Relaxed structures from a DFT study of SOCl2 adsorbed on Si(100)-(2×1), with one H on each dimer atom

They can include metastable forms and reference structures, such as a clean host or a free molecule. Learned potentials proposed many of the starting structures, and made any amorphous part.

A slab (Cl2H24OSSi56), relaxed in r2SCAN+rVV10 with the first 32 atoms held:
84
Lattice="10.8715 0 0 0 10.8715 0 0 0 31" pbc="T T F"
H 0.806 0.806 5.006
H 6.239 0.804 5
H 1.912 1.912 5.006
H 7.35 1.914 5
H 3.524 3.524 5.006
H 8.957 3.522 5
H 4.63 4.63 5.006
H 10.068 4.632 5
H 0.804 6.239 5
H 6.242 6.242 5.006
H 7.348 7.348 5.006
H 1.914 7.35 5
H 3.522 8.957 5
H 8.959 8.959 5.006
H 4.632 10.068 5
H 10.066 10.066 5.006
Si 0 0 5.928
Si 5.436 0 5.928
Si 2.718 2.718 5.928
Si 8.154 2.718 5.928
Si 0 5.436 5.928
Si 5.436 5.436 5.928
Si 2.718 8.154 5.928
Si 8.154 8.154 5.928
Si 4.077 1.359 7.287
Si 9.513 1.359 7.287
Si 1.359 4.077 7.287
Si 6.795 4.077 7.287
Si 4.077 6.795 7.287
Si 9.513 6.795 7.287
Si 1.359 9.513 7.287
Si 6.795 9.513 7.287
Si 8.131 0.023 8.643
Si 5.458 2.696 8.643
Si 10.849 2.741 8.643
Si 8.177 5.413 8.643
Si 2.695 5.461 8.644
Si 0.025 8.131 8.644
Si 5.411 8.177 8.644
Si 2.741 10.847 8.644
Si 1.359 1.357 9.918
Si 4.079 4.08 9.917
Si 6.792 6.793 9.917
Si 9.515 9.514 9.918
Si 6.793 1.358 10.082
Si 9.514 4.079 10.082
Si 1.364 6.8 10.086
Si 4.072 9.508 10.086
Si 2.717 2.72 11.228
Si 5.432 5.44 11.238
Si 8.152 8.155 11.228
Si 0.002 10.87 11.237
Si 8.152 2.72 11.479
Si 0.005 5.439 11.481
Si 2.721 8.151 11.501
Si 5.434 10.867 11.481
Si 9.585 1.287 12.719
Si 4.004 1.438 12.716
Si 1.441 4.006 12.722
Si 6.72 4.152 12.721
Si 4.157 6.715 12.744
Si 9.434 6.868 12.716
Si 6.866 9.431 12.721
Si 1.283 9.59 12.74
Si 2.202 0.531 13.931
Si 0.497 2.226 13.936
Si 4.933 3.22 13.94
Si 7.653 5.939 13.94
Si 10.342 8.67 13.931
Si 8.647 10.375 13.936
Si 3.23 4.919 13.953
Si 5.953 7.642 13.953
H 2.586 0.198 15.339
H 0.126 2.598 15.334
H 5.312 2.832 15.332
H 8.04 5.56 15.331
H 10.676 8.287 15.339
H 8.274 10.746 15.334
H 2.851 5.263 15.353
H 5.611 8.021 15.352
O 2.777 8.103 15.397
S 2.206 8.678 16.589
Cl 1.551 7.089 17.786
Cl 3.799 9.32 17.788

A slab (Cl2H24OSSi56), relaxed in r2SCAN+rVV10 with the first 32 atoms held:
84
Lattice="10.8715 0 0 0 10.8715 0 0 0 31" pbc="T T F"
H 0.806 0.806 5.006
H 6.239 0.804 5
H 1.912 1.912 5.006
H 7.35 1.914 5
H 3.524 3.524 5.006
H 8.957 3.522 5
H 4.63 4.63 5.006
H 10.068 4.632 5
H 0.804 6.239 5
H 6.242 6.242 5.006
H 7.348 7.348 5.006
H 1.914 7.35 5
H 3.522 8.957 5
H 8.959 8.959 5.006
H 4.632 10.068 5
H 10.066 10.066 5.006
Si 0 0 5.928
Si 5.436 0 5.928
Si 2.718 2.718 5.928
Si 8.154 2.718 5.928
Si 0 5.436 5.928
Si 5.436 5.436 5.928
Si 2.718 8.154 5.928
Si 8.154 8.154 5.928
Si 4.077 1.359 7.287
Si 9.513 1.359 7.287
Si 1.359 4.077 7.287
Si 6.795 4.077 7.287
Si 4.077 6.795 7.287
Si 9.513 6.795 7.287
Si 1.359 9.513 7.287
Si 6.795 9.513 7.287
Si 8.132 0.022 8.644
Si 5.458 2.696 8.644
Si 10.85 2.743 8.642
Si 8.179 5.414 8.642
Si 2.694 5.46 8.646
Si 0.024 8.13 8.646
Si 5.411 8.176 8.642
Si 2.74 10.848 8.643
Si 1.359 1.36 9.915
Si 4.077 4.077 9.921
Si 6.796 6.796 9.915
Si 9.514 9.513 9.921
Si 6.795 1.358 10.081
Si 9.523 4.086 10.081
Si 1.36 6.796 10.091
Si 4.067 9.502 10.082
Si 0.005 0.001 11.233
Si 2.716 2.716 11.235
Si 5.438 5.439 11.233
Si 8.153 8.151 11.235
Si 8.164 2.725 11.467
Si 0.005 5.443 11.499
Si 2.711 8.151 11.502
Si 5.427 10.861 11.468
Si 9.591 1.296 12.711
Si 3.997 1.415 12.712
Si 1.437 3.997 12.739
Si 6.737 4.154 12.709
Si 4.157 6.715 12.738
Si 9.437 6.881 12.741
Si 6.856 9.435 12.713
Si 1.274 9.592 12.741
Si 4.967 3.185 13.911
Si 3.277 4.879 13.919
Si 7.649 5.94 13.947
Si 5.947 7.645 13.95
Si 10.324 8.705 13.942
Si 8.628 10.396 13.916
Si 2.211 0.505 13.954
Si 0.506 2.207 13.951
H 2.595 0.138 15.348
H 0.119 2.582 15.344
H 5.335 2.82 15.312
H 8.02 5.554 15.342
H 5.575 8.024 15.346
H 8.252 10.774 15.312
H 2.984 5.171 15.354
H 10.62 8.402 15.366
O 2.353 7.863 15.481
Cl 0.47 5.925 16.557
S 2.188 7.133 16.713
Cl 1.447 8.497 18.12

A slab (Cl2H24OSSi56), relaxed in r2SCAN+rVV10 with the first 32 atoms held:
84
Lattice="10.8715 0 0 0 10.8715 0 0 0 31" pbc="T T F"
H 0.806 0.806 5.006
H 6.239 0.804 5
H 1.912 1.912 5.006
H 7.35 1.914 5
H 3.524 3.524 5.006
H 8.957 3.522 5
H 4.63 4.63 5.006
H 10.068 4.632 5
H 0.804 6.239 5
H 6.242 6.242 5.006
H 7.348 7.348 5.006
H 1.914 7.35 5
H 3.522 8.957 5
H 8.959 8.959 5.006
H 4.632 10.068 5
H 10.066 10.066 5.006
Si 0 0 5.928
Si 5.436 0 5.928
Si 2.718 2.718 5.928
Si 8.154 2.718 5.928
Si 0 5.436 5.928
Si 5.436 5.436 5.928
Si 2.718 8.154 5.928
Si 8.154 8.154 5.928
Si 4.077 1.359 7.287
Si 9.513 1.359 7.287
Si 1.359 4.077 7.287
Si 6.795 4.077 7.287
Si 4.077 6.795 7.287
Si 9.513 6.795 7.287
Si 1.359 9.513 7.287
Si 6.795 9.513 7.287
Si 8.133 0.023 8.643
Si 5.459 2.696 8.644
Si 10.849 2.74 8.644
Si 8.176 5.413 8.644
Si 2.695 5.461 8.643
Si 0.025 8.131 8.644
Si 5.411 8.177 8.643
Si 2.741 10.847 8.644
Si 1.358 1.356 9.919
Si 4.078 4.081 9.916
Si 6.791 6.794 9.916
Si 9.516 9.514 9.919
Si 6.796 1.359 10.082
Si 9.514 4.077 10.082
Si 1.362 6.798 10.086
Si 4.074 9.51 10.086
Si 2.716 2.722 11.226
Si 5.434 5.438 11.238
Si 8.15 8.155 11.226
Si 0.004 10.868 11.241
Si 8.154 2.718 11.482
Si 0.003 5.437 11.48
Si 2.72 8.152 11.497
Si 5.436 10.869 11.48
Si 9.588 1.283 12.725
Si 4.005 1.441 12.71
Si 1.438 4.004 12.722
Si 6.721 4.152 12.724
Si 4.155 6.717 12.741
Si 9.432 6.869 12.711
Si 6.869 9.434 12.722
Si 1.285 9.586 12.744
Si 2.213 0.527 13.93
Si 0.503 2.219 13.94
Si 4.934 3.219 13.941
Si 3.229 4.918 13.949
Si 7.654 5.939 13.941
Si 5.955 7.643 13.949
Si 10.347 8.658 13.935
Si 8.654 10.367 13.941
H 2.624 0.198 15.328
H 0.134 2.59 15.339
H 5.309 2.832 15.333
H 2.85 5.269 15.348
H 8.041 5.563 15.333
H 5.604 8.021 15.348
H 10.68 8.25 15.33
H 8.28 10.739 15.338
Cl 2.748 8.129 16.327
S 1.485 9.549 17.243
O 2.285 10.309 18.164
Cl 0.327 8.216 18.368

A slab (Cl2H24OSSi56), relaxed in r2SCAN+rVV10 with the first 32 atoms held:
84
Lattice="10.8715 0 0 0 10.8715 0 0 0 31" pbc="T T F"
H 0.806 0.806 5.006
H 6.239 0.804 5
H 1.912 1.912 5.006
H 7.35 1.914 5
H 3.524 3.524 5.006
H 8.957 3.522 5
H 4.63 4.63 5.006
H 10.068 4.632 5
H 0.804 6.239 5
H 6.242 6.242 5.006
H 7.348 7.348 5.006
H 1.914 7.35 5
H 3.522 8.957 5
H 8.959 8.959 5.006
H 4.632 10.068 5
H 10.066 10.066 5.006
Si 0 0 5.928
Si 5.436 0 5.928
Si 2.718 2.718 5.928
Si 8.154 2.718 5.928
Si 0 5.436 5.928
Si 5.436 5.436 5.928
Si 2.718 8.154 5.928
Si 8.154 8.154 5.928
Si 4.077 1.359 7.287
Si 9.513 1.359 7.287
Si 1.359 4.077 7.287
Si 6.795 4.077 7.287
Si 4.077 6.795 7.287
Si 9.513 6.795 7.287
Si 1.359 9.513 7.287
Si 6.795 9.513 7.287
Si 8.154 0.015 8.641
Si 5.439 2.704 8.642
Si 10.847 2.74 8.648
Si 2.702 5.443 8.641
Si 8.177 5.412 8.645
Si 0.015 8.153 8.643
Si 5.411 8.177 8.642
Si 2.744 10.846 8.648
Si 1.356 1.353 9.924
Si 6.791 6.795 9.914
Si 6.801 1.36 10.03
Si 4.049 4.054 9.959
Si 1.361 6.8 10.035
Si 9.541 9.542 9.966
Si 9.512 4.075 10.088
Si 4.08 9.509 10.089
Si 5.429 5.432 11.233
Si 8.153 8.161 11.225
Si 0.047 0.034 11.318
Si 2.674 2.681 11.296
Si 5.481 0.01 11.443
Si 0.011 5.472 11.444
Si 8.122 2.703 11.456
Si 2.707 8.122 11.459
Si 9.537 1.289 12.747
Si 4.07 1.433 12.709
Si 1.423 4.058 12.732
Si 6.715 4.153 12.719
Si 4.151 6.714 12.723
Si 9.433 6.878 12.701
Si 6.879 9.439 12.722
Si 1.301 9.531 12.759
Si 7.646 5.95 13.923
Si 5.944 7.646 13.932
Si 10.619 2.978 13.976
Si 4.939 3.232 13.963
Si 3.23 4.938 13.969
Si 10.357 8.63 13.974
Si 8.659 10.345 13.977
Si 2.961 10.677 13.964
H 9.567 4.024 14.12
H 3.993 9.643 14.263
H 8.018 5.588 15.322
H 5.58 8.01 15.332
H 10.68 8.156 15.346
H 5.325 2.85 15.352
H 2.857 5.322 15.361
H 8.266 10.718 15.367
O 2.52 0.447 15.463
Cl 0.222 2.551 15.951
S 1.404 10.588 16.401
Cl 2.282 8.79 16.835
